Relaxed point defects in La2Pt5B2 (P4/mmm)

Each is one defect in a periodic cell, named by the atoms that it adds and removes. Nearby atoms may have rearranged, and its site needn't be the most stable one. Unless it was free, the lattice is the bulk crystal's, which may come from another functional.

One interstitial C atom (B16CLa16Pt40), relaxed in LDA with the lattice free:
73
Lattice="-7.9176 -7.9176 0 7.9176 0 -9.3849 15.8352 -15.8352 -18.7698" pbc="T T T"
Pt 15.814 -21.782 -25.935
Pt 17.809 -19.787 -25.935
B 13.885 -21.782 -24.939
B 17.809 -17.858 -24.939
La 11.878 -19.795 -23.46
La 15.822 -15.851 -23.46
B 13.85 -17.823 -22.052
B 17.809 -13.865 -22.039
Pt 11.878 -17.813 -21.108
Pt 13.84 -15.851 -21.108
Pt 15.827 -13.865 -21.115
Pt 17.809 -11.882 -21.115
Pt 9.891 -21.782 -18.811
La 11.877 -19.797 -18.801
Pt 9.891 -17.823 -18.767
La 15.824 -15.85 -18.801
Pt 13.85 -13.865 -18.767
La 15.824 -11.879 -18.801
Pt 13.85 -9.906 -18.767
La 7.906 -15.85 -18.734
La 11.877 -15.85 -18.734
Pt 9.891 -13.865 -18.724
La 11.877 -11.879 -18.734
Pt 5.943 -19.795 -16.426
Pt 7.905 -17.834 -16.426
Pt 9.891 -15.847 -16.419
Pt 7.909 -13.865 -16.419
Pt 11.874 -13.865 -16.419
Pt 9.891 -11.882 -16.419
Pt 11.878 -9.895 -16.426
Pt 13.84 -7.934 -16.426
B 5.898 -13.865 -15.554
B 9.891 -9.871 -15.554
B 5.933 -17.823 -15.482
B 9.891 -13.865 -15.495
La 7.905 -11.878 -14.075
La 7.96 -7.878 -14.075
La 11.823 -7.878 -14.075
C 9.891 -5.947 -14.075
La 11.823 -4.016 -14.075
B 5.933 -9.906 -12.667
B 5.898 -13.865 -12.595
B 9.891 -9.871 -12.595
B 9.891 -5.947 -12.62
Pt 5.922 -11.878 -11.723
Pt 3.961 -9.916 -11.723
Pt 7.905 -9.895 -11.723
Pt 5.943 -7.934 -11.723
Pt 1.974 -15.86 -11.599
Pt 3.969 -13.865 -11.599
Pt 1.974 -11.87 -11.599
Pt 7.896 -5.947 -11.599
Pt 1.974 -9.906 -9.382
La 3.959 -7.932 -9.416
Pt 5.933 -5.947 -9.382
Pt 5.933 -1.988 -9.382
La -0.012 -11.879 -9.349
Pt 1.974 -7.942 -7.166
Pt 3.969 -5.947 -7.166
Pt -0.013 -9.895 -7.041
Pt -1.975 -7.934 -7.041
Pt 5.922 -3.96 -7.041
Pt 3.961 -1.998 -7.041
B -1.985 -9.906 -6.097
B 1.974 -5.947 -6.145
La -3.957 -7.934 -4.69
La 0.043 -4.016 -4.69
B -1.951 -5.947 -3.21
B 1.974 -2.023 -3.21
Pt -3.962 -5.947 -2.346
Pt -1.975 -3.96 -2.338
Pt -0.013 -1.998 -2.338
Pt 1.974 -0.012 -2.346
